Relaxed structures from a DFT study of MeSH adsorbed on amorphous SiO2 with 4.1 Si-CH3 per nm²

They can include metastable forms and reference structures, such as a clean host or a free molecule. Learned potentials proposed many of the starting structures, and made any amorphous part.

A slab (C7H28O54SSi29), relaxed in r2SCAN+rVV10 with the first 34 atoms held:
119
Lattice="12.0481 0 0 -0.1842 12.0409 0 0 0 32" pbc="T T F"
H 6.495 8.504 5
H 1.397 2.37 5.221
H 5.891 4.253 5.189
H 11.44 11.547 5.236
O 0.269 11.591 5.618
O 0.771 2.226 5.933
O 8.161 3.645 6.092
H 10.633 4.226 6.212
Si 6.606 3.958 6.436
Si 6.571 8.685 6.449
Si 0.771 0.764 6.654
O 7.192 10.182 6.744
H 2.94 4.14 6.884
Si 9.444 3.98 7.027
O 5.941 2.668 7.147
O 7.549 7.546 7.092
O 5.076 8.57 7.086
O 2.237 0.405 7.21
O 6.488 5.182 7.481
O 9.145 0.083 7.704
O 11.695 0.874 7.784
O 9.067 5.368 7.81
O 3.884 10.753 7.875
O 9.703 2.679 7.951
Si 7.654 6.183 7.968
Si 7.948 10.878 8
Si 3.326 0.06 8.346
Si 10.2 1.178 8.301
Si 4.285 9.267 8.312
O 8.806 9.659 8.647
O 2.967 8.441 8.835
O 6.863 11.426 9.101
O 5.329 9.28 9.562
O 2.308 11.819 9.685
Si 2.99 4.302 8.334
O 2.978 5.894 8.491
O 4.47 1.165 8.658
Si 5.356 2.518 8.669
O 4.362 3.744 8.986
O 1.77 3.617 9.156
O 7.329 6.447 9.531
Si 2.84 7.035 9.595
O 6.498 2.624 9.835
O 10.323 1.072 9.899
Si 9.221 9.476 10.204
O 1.406 6.845 10.33
O 10.704 10.03 10.434
O 11.691 3.257 10.556
O 4.138 7.035 10.583
Si 1.258 3.337 10.671
O 9.035 7.966 10.719
Si 7.104 11.449 10.712
O 9.011 3.135 10.817
Si 10.431 2.32 10.929
Si 4.977 8.403 10.916
Si 7.571 2.398 11.036
Si 7.696 7.081 10.971
Si 2.021 0.326 11.127
O 7.924 0.833 11.06
O 8.202 10.349 11.093
O 1.967 1.961 11.203
O 0.333 11.86 11.336
O 6.415 7.956 11.514
O 1.602 4.611 11.645
H 4.179 4.258 11.735
Si 11.471 10.6 11.734
O 5.886 11.222 11.75
Si 1.139 6.171 11.788
O 3.969 9.257 11.849
O 8.036 5.99 12.093
O 0.372 9.364 12.162
O 2.786 11.673 12.25
O 10.738 1.758 12.399
O 11.69 6.243 12.415
O 7.08 2.701 12.56
C 4.518 4.634 12.697
H 5.604 4.665 12.716
H 4.124 5.639 12.836
O 1.942 7.191 12.796
Si 3.38 10.316 12.932
O 10.437 11.172 12.861
H 10.403 4.335 13.116
H 8.942 3.442 13.284
Si 1.168 8.553 13.315
Si 5.999 11.186 13.412
Si 10.345 0.632 13.498
Si 8.571 5.834 13.64
H 4.328 2.446 13.662
C 9.504 4.244 13.727
H 7.075 9.052 13.731
H 8.307 10.303 13.701
O 8.78 0.919 13.838
O 6.226 0.667 13.944
Si 7.39 1.784 13.918
O 2.274 9.578 13.865
O 4.56 10.674 13.946
Si 11.315 6.669 13.987
O 9.721 6.964 14.001
S 3.858 3.641 14.063
C 7.305 10.069 14.051
O 0.045 8.068 14.366
H 6.691 7.05 14.62
H 9.804 3.966 14.735
H 6.383 5.315 14.687
H 0.394 0.739 14.75
H 0 4.416 14.783
C 7.155 6.077 14.8
C 11.382 0.818 15.002
H 7.293 10.094 15.143
C -0.067 5.424 15.188
H 11.22 1.787 15.478
C 7.238 2.694 15.505
H 0.94 5.737 15.469
H 6.24 3.132 15.573
H 11.154 0.038 15.731
H 7.975 3.467 15.691
H 7.498 6.062 15.837
H 11.385 5.39 16.103
H 7.322 1.943 16.295

A slab (C7H28O54SSi29), relaxed in r2SCAN+rVV10 with the first 34 atoms held:
119
Lattice="12.0481 0 0 -0.1842 12.0409 0 0 0 32" pbc="T T F"
H 6.495 8.504 5
H 1.397 2.37 5.221
H 5.891 4.253 5.189
H 11.44 11.547 5.236
O 0.269 11.591 5.618
O 0.771 2.226 5.933
O 8.161 3.645 6.092
H 10.633 4.226 6.212
Si 6.606 3.958 6.436
Si 6.571 8.685 6.449
Si 0.771 0.764 6.654
O 7.192 10.182 6.744
H 2.94 4.14 6.884
Si 9.444 3.98 7.027
O 5.941 2.668 7.147
O 7.549 7.546 7.092
O 5.076 8.57 7.086
O 2.237 0.405 7.21
O 6.488 5.182 7.481
O 9.145 0.083 7.704
O 11.695 0.874 7.784
O 9.067 5.368 7.81
O 3.884 10.753 7.875
O 9.703 2.679 7.951
Si 7.654 6.183 7.968
Si 7.948 10.878 8
Si 3.326 0.06 8.346
Si 10.2 1.178 8.301
Si 4.285 9.267 8.312
O 8.806 9.659 8.647
O 2.967 8.441 8.835
O 6.863 11.426 9.101
O 5.329 9.28 9.562
O 2.308 11.819 9.685
Si 2.997 4.306 8.333
O 2.99 5.899 8.485
O 4.469 1.165 8.659
Si 5.356 2.518 8.666
O 4.363 3.743 8.987
O 1.773 3.624 9.156
O 7.331 6.454 9.528
Si 2.846 7.032 9.597
O 6.511 2.624 9.815
O 10.337 1.089 9.901
Si 9.222 9.485 10.204
O 1.417 6.816 10.338
O 10.701 10.048 10.441
O 11.706 3.279 10.579
O 4.142 7.033 10.589
Si 1.276 3.342 10.673
O 9.043 7.974 10.715
Si 7.106 11.458 10.711
O 9.017 3.144 10.818
Si 10.44 2.337 10.932
Si 4.982 8.401 10.918
Si 7.571 2.409 11.026
Si 7.704 7.088 10.966
Si 2.024 0.32 11.128
O 7.928 0.843 11.059
O 8.202 10.356 11.093
O 1.971 1.957 11.204
O 0.34 11.855 11.36
O 6.423 7.961 11.513
O 1.67 4.595 11.664
O 5.885 11.232 11.745
Si 1.18 6.158 11.811
O 3.975 9.26 11.849
Si 11.456 10.609 11.753
O 8.06 5.994 12.078
O 0.33 9.359 12.2
O 2.799 11.678 12.248
O 10.742 1.776 12.404
O 7.05 2.726 12.534
O 11.739 6.189 12.459
O 1.967 7.214 12.786
Si 3.386 10.317 12.932
O 10.413 11.199 12.864
H 10.399 4.322 13.158
H 3.814 4.59 13.23
H 8.913 3.463 13.28
Si 1.171 8.552 13.326
Si 5.997 11.203 13.408
Si 10.32 0.659 13.502
Si 8.577 5.854 13.63
C 9.482 4.249 13.743
H 7.097 9.082 13.719
H 8.314 10.346 13.707
O 8.759 0.973 13.841
H 3.804 1.999 13.832
H 2.115 2.584 13.843
O 6.208 0.686 13.93
Si 7.353 1.821 13.898
O 2.269 9.594 13.861
O 4.565 10.676 13.947
Si 11.333 6.646 14.016
O 9.743 6.97 13.987
C 7.313 10.099 14.049
C 3.075 2.614 14.355
O 0.079 8.035 14.393
S 3.655 4.323 14.536
H 6.328 5.425 14.531
H 6.749 7.135 14.621
H 0.354 0.676 14.785
H 9.745 3.961 14.758
C 7.139 6.123 14.751
H 11.961 4.391 14.881
C 11.345 0.826 15.017
H 7.293 10.115 15.141
C 11.933 5.412 15.258
H 2.954 2.228 15.367
H 11.231 1.814 15.469
C 7.142 2.757 15.463
H 6.159 3.234 15.458
H 0.902 5.688 15.541
H 7.889 3.513 15.678
H 11.061 0.078 15.76
H 7.413 6.008 15.802
H 11.319 5.43 16.162
H 7.153 2.022 16.273

A slab (C7H28O54SSi29), relaxed in r2SCAN+rVV10 with the first 34 atoms held:
119
Lattice="12.0481 0 0 -0.1842 12.0409 0 0 0 32" pbc="T T F"
H 6.495 8.504 5
H 1.397 2.37 5.221
H 5.891 4.253 5.189
H 11.44 11.547 5.236
O 0.269 11.591 5.618
O 0.771 2.226 5.933
O 8.161 3.645 6.092
H 10.633 4.226 6.212
Si 6.606 3.958 6.436
Si 6.571 8.685 6.449
Si 0.771 0.764 6.654
O 7.192 10.182 6.744
H 2.94 4.14 6.884
Si 9.444 3.98 7.027
O 5.941 2.668 7.147
O 7.549 7.546 7.092
O 5.076 8.57 7.086
O 2.237 0.405 7.21
O 6.488 5.182 7.481
O 9.145 0.083 7.704
O 11.695 0.874 7.784
O 9.067 5.368 7.81
O 3.884 10.753 7.875
O 9.703 2.679 7.951
Si 7.654 6.183 7.968
Si 7.948 10.878 8
Si 3.326 0.06 8.346
Si 10.2 1.178 8.301
Si 4.285 9.267 8.312
O 8.806 9.659 8.647
O 2.967 8.441 8.835
O 6.863 11.426 9.101
O 5.329 9.28 9.562
O 2.308 11.819 9.685
Si 2.998 4.306 8.333
O 2.993 5.899 8.482
O 4.469 1.165 8.659
Si 5.356 2.518 8.666
O 4.364 3.743 8.988
O 1.774 3.626 9.157
O 7.332 6.454 9.528
Si 2.848 7.032 9.596
O 6.512 2.625 9.815
O 10.336 1.088 9.901
Si 9.223 9.485 10.204
O 1.419 6.812 10.337
O 10.702 10.047 10.44
O 11.707 3.276 10.578
O 4.143 7.032 10.588
Si 1.277 3.341 10.673
O 9.043 7.974 10.715
Si 7.106 11.458 10.711
O 9.017 3.144 10.819
Si 10.44 2.336 10.932
Si 4.982 8.401 10.918
Si 7.571 2.409 11.026
Si 7.706 7.087 10.966
Si 2.024 0.32 11.128
O 7.926 0.843 11.06
O 8.202 10.356 11.093
O 1.972 1.957 11.204
O 0.339 11.856 11.359
O 6.424 7.96 11.513
O 1.669 4.592 11.666
O 5.885 11.23 11.745
Si 1.181 6.156 11.811
O 3.976 9.259 11.849
Si 11.456 10.609 11.752
O 8.062 5.994 12.078
O 0.333 9.361 12.199
O 2.797 11.676 12.248
O 10.742 1.775 12.404
O 7.05 2.727 12.534
O 11.739 6.19 12.456
O 1.968 7.214 12.785
Si 3.386 10.316 12.932
O 10.412 11.198 12.864
H 10.401 4.32 13.159
H 3.874 4.541 13.238
H 8.917 3.459 13.281
Si 1.171 8.552 13.325
Si 5.997 11.202 13.407
Si 10.319 0.657 13.501
Si 8.579 5.851 13.631
C 9.484 4.246 13.744
H 7.097 9.082 13.718
H 8.314 10.347 13.707
O 8.757 0.971 13.839
H 2.127 2.575 13.825
O 6.206 0.686 13.928
Si 7.352 1.821 13.898
H 3.805 1.968 13.92
O 2.27 9.592 13.862
O 4.565 10.676 13.947
Si 11.336 6.644 14.014
O 9.746 6.965 13.99
C 7.313 10.099 14.049
C 3.059 2.609 14.386
O 0.079 8.035 14.392
S 3.654 4.315 14.543
H 6.336 5.411 14.54
H 6.74 7.125 14.611
H 0.353 0.667 14.782
H 9.748 3.959 14.759
C 7.14 6.119 14.751
H 11.971 4.388 14.871
C 11.345 0.824 15.016
H 7.292 10.114 15.141
C 11.944 5.408 15.25
H 2.879 2.257 15.401
H 11.238 1.814 15.464
C 7.143 2.753 15.464
H 6.154 3.219 15.468
H 0.916 5.684 15.524
H 7.883 3.517 15.675
H 11.058 0.08 15.761
H 7.416 6.016 15.803
H 11.339 5.423 16.16
H 7.167 2.017 16.272

A slab (C7H28O54SSi29), relaxed in r2SCAN+rVV10 with the first 34 atoms held:
119
Lattice="12.0481 0 0 -0.1842 12.0409 0 0 0 32" pbc="T T F"
H 6.495 8.504 5
H 1.397 2.37 5.221
H 5.891 4.253 5.189
H 11.44 11.547 5.236
O 0.269 11.591 5.618
O 0.771 2.226 5.933
O 8.161 3.645 6.092
H 10.633 4.226 6.212
Si 6.606 3.958 6.436
Si 6.571 8.685 6.449
Si 0.771 0.764 6.654
O 7.192 10.182 6.744
H 2.94 4.14 6.884
Si 9.444 3.98 7.027
O 5.941 2.668 7.147
O 7.549 7.546 7.092
O 5.076 8.57 7.086
O 2.237 0.405 7.21
O 6.488 5.182 7.481
O 9.145 0.083 7.704
O 11.695 0.874 7.784
O 9.067 5.368 7.81
O 3.884 10.753 7.875
O 9.703 2.679 7.951
Si 7.654 6.183 7.968
Si 7.948 10.878 8
Si 3.326 0.06 8.346
Si 10.2 1.178 8.301
Si 4.285 9.267 8.312
O 8.806 9.659 8.647
O 2.967 8.441 8.835
O 6.863 11.426 9.101
O 5.329 9.28 9.562
O 2.308 11.819 9.685
Si 2.998 4.306 8.335
O 2.988 5.9 8.482
O 4.468 1.165 8.658
Si 5.357 2.518 8.668
O 4.368 3.746 8.984
O 1.781 3.63 9.17
O 7.324 6.458 9.523
Si 2.848 7.032 9.596
O 6.508 2.617 9.823
O 10.332 1.086 9.899
Si 9.218 9.484 10.206
O 1.421 6.819 10.343
O 10.693 10.053 10.451
O 11.707 3.276 10.573
O 4.145 7.031 10.585
Si 1.278 3.342 10.685
O 9.04 7.971 10.716
Si 7.102 11.454 10.712
O 9.013 3.144 10.813
Si 10.437 2.339 10.923
Si 4.98 8.4 10.917
Si 7.573 2.402 11.031
Si 7.7 7.085 10.96
Si 2.024 0.323 11.129
O 7.929 0.836 11.066
O 8.196 10.35 11.097
O 1.973 1.958 11.213
O 0.334 11.866 11.347
O 6.421 7.957 11.513
O 1.651 4.596 11.682
O 5.882 11.225 11.746
Si 1.168 6.158 11.809
O 3.969 9.253 11.85
Si 11.462 10.616 11.752
O 8.054 5.974 12.056
O 0.352 9.369 12.177
O 2.787 11.665 12.248
O 10.731 1.776 12.393
O 11.717 6.206 12.442
O 7.071 2.71 12.55
O 1.947 7.202 12.805
Si 3.381 10.311 12.933
O 10.441 11.198 12.891
H 10.412 4.317 13.175
H 8.94 3.437 13.297
Si 1.163 8.557 13.319
Si 5.999 11.18 13.408
Si 10.348 0.668 13.51
Si 8.563 5.83 13.606
H 7.121 9.058 13.639
C 9.489 4.242 13.75
H 8.315 10.342 13.756
O 6.238 0.655 13.942
O 8.788 0.961 13.873
Si 7.372 1.796 13.908
O 2.267 9.585 13.867
O 4.563 10.665 13.945
Si 11.311 6.662 13.996
O 9.714 6.965 13.964
C 7.305 10.056 14.039
H 6.299 5.405 14.428
O 0.038 8.066 14.37
H 6.724 7.104 14.605
H 0.427 0.829 14.692
C 7.104 6.085 14.71
H 9.743 3.98 14.775
H 11.974 4.423 14.885
C 11.424 0.917 14.979
H 7.232 10.004 15.129
C 11.931 5.448 15.248
H 11.273 1.913 15.4
C 7.147 2.733 15.473
H 6.134 3.138 15.506
H 0.892 5.752 15.534
H 7.846 3.539 15.663
H 11.232 0.185 15.763
H 7.337 5.925 15.764
H 8.964 7.974 15.88
H 10.892 9.683 16.009
H 11.318 5.473 16.152
H 9.385 10.623 16.204
H 7.23 2.007 16.287
C 10.061 9.911 16.675
S 9.177 8.396 17.136
H 10.447 10.341 17.598
